Relaxed surfaces of ZnRhPd3In3 (R-3m)

Miller indices refer to the conventional cell with roughly a = 9.0 Å, c = 5.5 Å. A slab's termination, or an adsorbate's site, needn't be the most stable one. Unless it was free, the lattice is the bulk crystal's, which may come from another functional.

A (11-20) slab (6 In, 6 Pd, 2 Rh and 2 Zn atoms), relaxed in RPBE with the first 8 atoms held:
16
Lattice="5.6535 0 0 -1.8986 5.3475 0 0 0 21.2608" pbc="T T F"
In 3.788 1.328 5.759
In -0.033 4.02 5.759
Pd 0.99 1.394 6.066
Pd 2.765 3.953 6.066
In 0 0 8.227
Rh 2.827 0 8.227
Pd -0.949 2.674 8.227
Zn 1.877 2.674 8.227
In 3.749 1.326 10.509
Pd 0.957 1.367 10.467
In 0.006 4.022 10.509
Pd 2.797 3.981 10.467
Rh -0.949 2.674 12.615
Zn 0 0 12.76
Pd 2.827 0 12.755
In 1.877 2.674 13.116

A (11-20) slab (6 In, 6 Pd, 2 Rh and 2 Zn atoms), relaxed in RPBE with the first 8 atoms held:
16
Lattice="5.6535 0 0 -1.8986 5.3475 0 0 0 21.2608" pbc="T T F"
In 1.877 2.674 5.618
Zn 0 0 5.948
Pd 2.827 0 5.987
Rh -0.949 2.674 6.103
Pd 0.939 1.337 8.227
In 3.765 1.337 8.227
In -0.011 4.011 8.227
Pd 2.816 4.011 8.227
Rh 2.827 0 10.43
In 0 0 10.54
Pd -0.949 2.674 10.536
Zn 1.877 2.674 10.474
Pd 0.999 1.412 12.666
Pd 2.756 3.935 12.666
In 3.788 1.314 12.978
In -0.033 4.034 12.978

A (11-20) slab with H added as an adsorbate (1 H, 6 In, 6 Pd, 2 Rh and 2 Zn atoms), relaxed in RPBE with the first 8 atoms held:
17
Lattice="5.6535 0 0 -1.8986 5.3475 0 0 0 21.2608" pbc="T T F"
In 3.788 1.328 5.759
In -0.033 4.02 5.759
Pd 0.99 1.394 6.066
Pd 2.765 3.953 6.066
In 0 0 8.227
Rh 2.827 0 8.227
Pd -0.949 2.674 8.227
Zn 1.877 2.674 8.227
Pd 0.999 1.333 10.454
In 3.794 1.294 10.543
Pd 2.85 3.947 10.478
In 0.061 3.989 10.468
Rh -0.737 2.66 12.659
Zn -1.873 5.344 12.712
Pd 1.029 5.143 12.812
In 2.075 2.504 13.113
H -0.439 4.152 13.542

A (11-20) slab with H added as an adsorbate (1 H, 6 In, 6 Pd, 2 Rh and 2 Zn atoms), relaxed in RPBE with the first 8 atoms held:
17
Lattice="5.6535 0 0 -1.8986 5.3475 0 0 0 21.2608" pbc="T T F"
In 3.788 1.328 5.759
In -0.033 4.02 5.759
Pd 0.99 1.394 6.066
Pd 2.765 3.953 6.066
In 0 0 8.227
Rh 2.827 0 8.227
Pd -0.949 2.674 8.227
Zn 1.877 2.674 8.227
In 3.74 1.317 10.504
Pd 0.933 1.374 10.462
In 0.015 4.03 10.504
Pd 2.822 3.974 10.462
Zn 0 0 12.748
Rh -0.949 2.674 12.699
Pd 2.827 0 12.755
In 1.877 2.674 13.078
H -0.949 2.674 14.293
